Relaxed structures: Pna21 BeSiN2(100) on Fm-3m CaO(100)

3 cells of BeSiN2(100) on 7 of CaO(100), with [011] along [01-3]; the film is strained by +2.4% and −2.4% in the plane and +0.1% along its normal. The learned potential PET-MAD placed the film on the substrate, for up to three pairs of terminations. DFT then relaxed up to 6 Å on each side of the interface, with the rest of the substrate held and the rest of the film rigid, and the same atoms of each slab alone.

The interface (42 Be, 56 Ca, 84 N, 56 O and 42 Si atoms), relaxed in r2SCAN+rVV10:
280
Lattice="3.3892 6.7783 0 -10.1675 3.3892 0 0 0 48" pbc="T T F"
Ca -1.694 1.692 6.605
O -6.779 3.386 6.636
O -3.39 3.386 6.636
O -0.001 3.386 6.636
Ca -8.472 5.081 6.605
Ca -5.083 5.081 6.605
Ca -1.694 5.081 6.605
Ca 1.696 5.081 6.605
O -6.779 6.775 6.636
O -3.39 6.775 6.636
O -0.001 6.775 6.636
O 3.389 6.775 6.636
Ca -5.083 8.47 6.605
Ca -1.694 8.47 6.605
O -5.085 1.694 8.981
O -1.695 1.694 8.981
Ca -6.778 3.388 8.971
Ca -3.389 3.388 8.971
Ca 0.001 3.388 8.971
O -8.474 5.084 8.981
O -5.085 5.084 8.981
O -1.695 5.084 8.981
O 1.694 5.084 8.981
Ca -6.778 6.777 8.971
Ca -3.389 6.777 8.971
Ca 0.001 6.777 8.971
Ca 3.39 6.777 8.971
O -5.085 8.473 8.981
O 0 0 11.363
Ca -5.084 1.695 11.363
Ca -1.695 1.695 11.363
O -6.778 3.389 11.363
O -3.389 3.389 11.363
O 0 3.389 11.363
Ca -8.473 5.084 11.363
Ca -5.084 5.084 11.363
Ca -1.695 5.084 11.363
Ca 1.695 5.084 11.363
O -6.778 6.778 11.363
O -3.389 6.778 11.363
O 0 6.778 11.363
Ca -5.084 8.473 11.363
Ca 0 0 13.759
O -5.084 1.695 13.759
O -1.695 1.695 13.759
Ca -6.778 3.389 13.759
Ca -3.389 3.389 13.759
Ca 0 3.389 13.759
O -8.473 5.084 13.759
O -5.084 5.084 13.759
O -1.695 5.084 13.759
O 1.695 5.084 13.759
Ca -6.778 6.778 13.759
Ca -3.389 6.778 13.759
Ca 0 6.778 13.759
O -5.084 8.473 13.759
O 0 0 16.155
Ca -5.084 1.695 16.155
Ca -1.695 1.695 16.155
O -6.778 3.389 16.155
O -3.389 3.389 16.155
O 0 3.389 16.155
Ca -8.473 5.084 16.155
Ca -5.084 5.084 16.155
Ca -1.695 5.084 16.155
Ca 1.695 5.084 16.155
O -6.778 6.778 16.155
O -3.389 6.778 16.155
O 0 6.778 16.155
Ca -5.084 8.473 16.155
Ca 0 0 18.552
O -5.084 1.695 18.552
O -1.695 1.695 18.552
Ca -6.778 3.389 18.552
Ca -3.389 3.389 18.552
Ca 0 3.389 18.552
O -8.473 5.084 18.552
O -5.084 5.084 18.552
O -1.695 5.084 18.552
O 1.695 5.084 18.552
Ca -6.778 6.778 18.552
Ca -3.389 6.778 18.552
Ca 0 6.778 18.552
O -5.084 8.473 18.552
O 0 0.005 20.836
Ca -1.689 1.75 20.927
O -0.033 3.461 20.903
Ca -8.452 5.082 20.859
Ca -1.68 5.12 20.94
Ca 1.685 5.094 20.879
O -6.748 6.719 20.906
Ca -5.072 8.4 20.918
O -6.726 3.352 20.983
Ca -5.098 5.061 20.951
O -3.364 6.71 21.045
O -0.042 6.817 20.989
O -3.407 3.442 21.117
Ca -1.706 8.461 21.098
O -8.502 5.062 23.027
Ca -10.134 3.393 23.089
O 1.76 5.14 23.073
O -5.204 8.378 23.119
O -1.534 1.784 23.165
Ca 0.194 3.361 23.364
Ca -6.953 6.815 23.385
Ca -7.087 3.304 23.454
Ca 0.31 6.88 23.503
Ca -3.251 3.262 23.658
Ca -3.472 6.887 23.818
O -1.734 8.462 23.778
O -5.569 4.917 24.01
O -1.428 5.309 24.072
Be -4.812 1.76 25.531
Si -5.369 4.65 25.646
N -3.198 2.135 25.735
N 1.251 3.233 25.705
Si -1.022 5.558 25.689
N -8.329 3.76 25.753
N -3.711 4.93 25.829
N 0.639 6.053 25.78
N -4.32 7.731 25.838
Be -0.24 2.838 26.149
Si -9.885 3.386 26.127
Be -5.833 7.396 26.138
N -5.765 3.059 26.342
Be -8.031 5.411 26.44
Be -2.478 0.847 26.505
Si -7.392 2.472 26.504
Si 1.496 4.746 26.458
N -6.303 5.824 26.548
N -1.805 6.89 26.493
N -6.944 8.587 26.46
N -0.684 1.262 26.629
Si -2.944 3.583 26.572
N -1.247 4.06 26.57
Be -3.48 6.48 26.604
Si -1.235 7.044 28.145
Be -5.182 3.104 28.178
N -3.491 3.512 28.232
Be -0.678 4.252 28.239
N 1.048 4.65 28.185
Si -5.742 5.893 28.221
N 0.446 7.486 28.248
N -4.596 9.18 28.195
Si -0.102 1.415 28.302
N -8.59 5.234 28.253
N -4.067 6.349 28.284
Be -6.293 8.73 28.324
Be -7.722 3.942 29.031
N -6.028 4.387 29.038
Be -3.205 5.063 29.045
N -1.504 5.54 29.039
Be 1.28 6.19 29.018
Si -8.317 6.774 29.039
N -6.604 7.176 29.02
Si -3.782 7.891 29.046
N -2.092 8.314 28.975
Si -2.687 2.232 29.052
N -0.978 2.667 29.055
N 3.016 6.645 29.051
Be -4.904 1.687 30.706
N -3.195 2.14 30.695
Be -0.385 2.816 30.706
N 1.324 3.27 30.695
Si -10.002 3.372 30.693
N -8.305 3.785 30.718
Si -5.483 4.501 30.693
N -3.786 4.915 30.718
Si -0.964 5.631 30.693
N 0.732 6.044 30.718
Be -6.034 7.335 30.706
N -4.325 7.789 30.695
Be -2.375 0.835 31.53
N -0.653 1.252 31.544
Si -7.446 2.525 31.535
N -5.763 2.977 31.507
Si -2.927 3.654 31.535
N -1.244 4.107 31.507
Si 1.591 4.784 31.535
Be -8.023 5.353 31.53
N -6.301 5.771 31.544
Be -3.504 6.483 31.53
N -1.783 6.901 31.544
N -6.893 8.626 31.507
Si -0.104 1.395 33.182
Be -5.198 3.094 33.189
N -3.476 3.513 33.174
Be -0.679 4.224 33.189
N 1.043 4.642 33.174
N -8.588 5.237 33.211
Si -5.752 5.914 33.182
N -4.07 6.367 33.211
Si -1.233 7.044 33.182
N 0.449 7.497 33.211
Be -6.328 8.742 33.189
N -4.606 9.161 33.174
Si -2.658 2.242 34.025
N -0.961 2.655 34
Be -7.729 3.946 34.012
N -6.019 4.399 34.023
Be -3.21 5.076 34.012
N -1.501 5.529 34.023
Be 1.309 6.205 34.012
N 3.018 6.659 34.023
Si -8.307 6.761 34.025
N -6.61 7.174 34
Si -3.788 7.89 34.025
N -2.091 8.304 34
Be -4.904 1.687 35.68
N -3.195 2.14 35.669
Be -0.385 2.816 35.68
N 1.324 3.27 35.669
Si -10.002 3.372 35.667
N -8.305 3.785 35.692
Si -5.483 4.501 35.667
N -3.786 4.915 35.692
Si -0.964 5.631 35.667
N 0.732 6.044 35.692
Be -6.034 7.335 35.68
N -4.325 7.789 35.669
Be -2.375 0.835 36.504
N -0.653 1.252 36.518
Si -7.446 2.525 36.509
N -5.763 2.977 36.481
Si -2.927 3.654 36.509
N -1.244 4.107 36.481
Si 1.591 4.784 36.509
Be -8.023 5.353 36.504
N -6.301 5.771 36.518
Be -3.504 6.483 36.504
N -1.783 6.901 36.518
N -6.893 8.626 36.481
Si -0.122 1.387 38.161
Be -5.212 3.098 38.172
N -3.487 3.52 38.154
Be -0.693 4.227 38.172
N 1.032 4.65 38.154
N -8.595 5.227 38.185
Si -5.771 5.906 38.161
N -4.076 6.357 38.185
Si -1.252 7.036 38.161
N 0.443 7.487 38.185
Be -6.341 8.746 38.172
N -4.617 9.169 38.154
N -0.981 2.667 38.924
Be -7.695 3.964 38.893
Be -3.176 5.093 38.893
Be 1.343 6.223 38.893
N -6.629 7.186 38.924
N -2.11 8.316 38.924
Si -2.651 2.235 38.952
N -6.011 4.394 39.003
N -1.492 5.523 39.003
N 3.027 6.653 39.003
Si -8.3 6.754 38.952
Si -3.781 7.883 38.952
N -3.227 2.143 40.638
N 1.292 3.273 40.638
N -4.356 7.792 40.638
Si -10.064 3.445 40.731
Si -5.545 4.575 40.731
Si -1.026 5.705 40.731
Be -4.908 1.637 40.803
Be -0.389 2.766 40.803
N -8.347 3.828 40.765
N -3.828 4.957 40.765
N 0.691 6.087 40.765
Be -6.038 7.285 40.803
Be -2.229 0.892 41.216
Si -7.33 2.569 41.19
Si -2.811 3.698 41.19
Si 1.708 4.828 41.19
Be -7.877 5.41 41.216
Be -3.359 6.54 41.216
N -0.737 1.295 41.436
N -5.764 2.979 41.406
N -1.245 4.109 41.406
N -6.385 5.814 41.436
N -1.866 6.943 41.436
N -6.894 8.628 41.406

The strained slab of Pna21 BeSiN2(100) alone (42 Be, 84 N and 42 Si atoms), relaxed in r2SCAN+rVV10:
168
Lattice="3.3892 6.7783 0 -10.1675 3.3892 0 0 0 28.8" pbc="T T F"
N -3.233 2.075 6.562
N 1.286 3.205 6.562
N -8.317 3.776 6.579
N -3.798 4.906 6.579
N 0.721 6.036 6.579
N -4.363 7.724 6.562
Be -4.735 1.713 6.777
Be -0.216 2.842 6.777
Si -9.891 3.39 6.788
Si -5.372 4.52 6.788
Si -0.853 5.649 6.788
Be -5.864 7.361 6.777
Be -2.398 0.858 7.23
Be -8.047 5.377 7.23
Be -3.528 6.507 7.23
N -5.783 2.948 7.251
Si -2.948 3.559 7.251
N -1.264 4.078 7.251
Si 1.571 4.688 7.251
N -6.913 8.597 7.251
Si -4.078 9.207 7.251
N -0.677 1.268 7.361
N -6.326 5.787 7.361
N -1.807 6.917 7.361
Si -0.088 1.408 9.043
N -3.467 3.523 8.986
N 1.052 4.653 8.986
Si -5.736 5.927 9.043
Si -1.217 7.056 9.043
N -4.596 9.172 8.986
Be -5.163 3.096 9.068
Be -0.644 4.226 9.068
N -8.582 5.222 9.069
N -4.063 6.352 9.069
N 0.456 7.481 9.069
Be -6.292 8.745 9.068
Si -2.669 2.245 9.833
N -0.961 2.67 9.819
Be -7.728 3.932 9.818
N -6.016 4.396 9.839
Be -3.209 5.061 9.818
N -1.498 5.525 9.839
Be 1.31 6.191 9.818
N 3.021 6.655 9.839
Si -8.318 6.764 9.833
N -6.61 7.188 9.819
Si -3.799 7.894 9.833
N -2.091 8.318 9.819
Be -4.897 1.689 11.503
N -3.188 2.143 11.491
Be -0.378 2.819 11.503
N 1.331 3.273 11.491
Si -9.995 3.374 11.489
N -8.298 3.787 11.514
Si -5.476 4.504 11.489
N -3.779 4.917 11.514
Si -0.957 5.634 11.489
N 0.74 6.047 11.514
Be -6.026 7.338 11.503
N -4.317 7.792 11.491
Be -2.367 0.837 12.326
N -0.645 1.255 12.34
Si -7.439 2.527 12.332
N -5.756 2.98 12.303
Si -2.92 3.657 12.332
N -1.237 4.11 12.303
Si 1.599 4.787 12.332
Be -8.016 5.356 12.326
N -6.294 5.774 12.34
Be -3.497 6.486 12.326
N -1.775 6.904 12.34
N -6.885 8.629 12.303
Si -0.096 1.398 13.979
Be -5.191 3.096 13.985
N -3.469 3.515 13.97
Be -0.672 4.226 13.985
N 1.05 4.645 13.97
N -8.581 5.24 14.007
Si -5.745 5.917 13.979
N -4.062 6.369 14.007
Si -1.226 7.046 13.979
N 0.457 7.499 14.007
Be -6.321 8.745 13.985
N -4.598 9.164 13.97
Si -2.651 2.244 14.821
N -0.954 2.658 14.797
Be -7.721 3.949 14.808
N -6.012 4.402 14.819
Be -3.202 5.078 14.808
N -1.493 5.532 14.819
Be 1.317 6.208 14.808
N 3.026 6.661 14.819
Si -8.299 6.763 14.821
N -6.603 7.177 14.797
Si -3.78 7.893 14.821
N -2.084 8.306 14.797
Be -4.897 1.689 16.477
N -3.188 2.143 16.465
Be -0.378 2.819 16.477
N 1.331 3.273 16.465
Si -9.995 3.374 16.463
N -8.298 3.787 16.488
Si -5.476 4.504 16.463
N -3.779 4.917 16.488
Si -0.957 5.634 16.463
N 0.74 6.047 16.488
Be -6.026 7.338 16.477
N -4.317 7.792 16.465
Be -2.367 0.837 17.3
N -0.645 1.255 17.314
Si -7.439 2.527 17.306
N -5.756 2.98 17.277
Si -2.92 3.657 17.306
N -1.237 4.11 17.277
Si 1.599 4.787 17.306
Be -8.016 5.356 17.3
N -6.294 5.774 17.314
Be -3.497 6.486 17.3
N -1.775 6.904 17.314
N -6.885 8.629 17.277
N -3.48 3.523 18.95
N 1.039 4.653 18.95
N -4.61 9.172 18.95
Si -0.115 1.39 18.958
Be -5.204 3.1 18.968
Be -0.685 4.23 18.968
N -8.588 5.23 18.981
Si -5.764 5.909 18.958
N -4.069 6.36 18.981
Si -1.245 7.038 18.958
N 0.45 7.489 18.981
Be -6.334 8.749 18.968
Si -2.644 2.237 19.748
N -0.973 2.67 19.721
Be -7.687 3.966 19.689
Be -3.168 5.096 19.689
Be 1.351 6.226 19.689
Si -8.293 6.756 19.748
N -6.622 7.189 19.721
Si -3.774 7.886 19.748
N -2.103 8.318 19.721
N -6.004 4.396 19.799
N -1.485 5.526 19.799
N 3.034 6.656 19.799
N -3.219 2.145 21.435
N 1.3 3.275 21.435
N -4.349 7.794 21.435
Si -10.057 3.448 21.527
Si -5.538 4.578 21.527
Si -1.019 5.707 21.527
Be -4.901 1.639 21.599
Be -0.382 2.769 21.599
N -8.339 3.83 21.561
N -3.82 4.96 21.561
N 0.698 6.09 21.561
Be -6.03 7.288 21.599
Be -2.221 0.894 22.012
Si -7.322 2.571 21.986
Si -2.804 3.701 21.986
Si 1.715 4.831 21.986
Be -7.87 5.413 22.012
Be -3.351 6.543 22.012
N -0.729 1.297 22.232
N -5.756 2.982 22.202
N -1.237 4.112 22.202
N -6.378 5.816 22.232
N -1.859 6.946 22.232
N -6.886 8.631 22.202
